Relaxed crystal structures

ThCuSi (P-6m2), relaxed in r2SCAN:
{"group": "P-6m2", "cell": {"a": 4.104, "c": 4.153}, "sites": [["Th", "1a", 0, 0, 0], ["Cu", "1d", "1/3", "2/3", 0.5], ["Si", "1f", "2/3", "1/3", 0.5]]}

ThZnGa (P-6m2), relaxed in r2SCAN:
{"group": "P-6m2", "cell": {"a": 4.264, "c": 4.224}, "sites": [["Th", "1a", 0, 0, 0], ["Zn", "1d", "1/3", "2/3", 0.5], ["Ga", "1f", "2/3", "1/3", 0.5]]}

ThBeB (P-6m2), relaxed in PBE:
{"group": "P-6m2", "cell": {"a": 3.634, "c": 4.024}, "sites": [["Th", "1a", 0, 0, 0], ["Be", "1d", "1/3", "2/3", 0.5], ["B", "1f", "2/3", "1/3", 0.5]]}

ThHg (Pm-3m), relaxed in r2SCAN:
{"group": "Pm-3m", "cell": {"a": 3.824}, "sites": [["Th", "1a", 0, 0, 0], ["Hg", "1b", 0.5, 0.5, 0.5]]}

ThHg (P4/mmm), relaxed in r2SCAN:
{"group": "P4/mmm", "cell": {"a": 3.439, "c": 4.573}, "sites": [["Th", "1a", 0, 0, 0], ["Hg", "1d", 0.5, 0.5, 0.5]]}

ThGeH (P-6m2), relaxed in PBE:
{"group": "P-6m2", "cell": {"a": 3.967, "c": 4.299}, "sites": [["Th", "1a", 0, 0, 0], ["H", "1c", "1/3", "2/3", 0], ["Ge", "1f", "2/3", "1/3", 0.5]]}

ThAuSi (I41md), relaxed in r2SCAN:
{"group": "I4_1md", "cell": {"a": 4.24, "c": 14.868}, "sites": [["Th", "4a", 0, 0, 0], ["Au", "4a", 0, 0, 0.5833], ["Si", "4a", 0, 0, 0.4171]]}

ThCuSi (P63/mmc), relaxed in PBE:
{"group": "P6_3/mmc", "cell": {"a": 4.121, "c": 8.286}, "sites": [["Th", "2a", 0, 0, 0], ["Cu", "2c", "1/3", "2/3", 0.25], ["Si", "2d", "1/3", "2/3", 0.75]]}
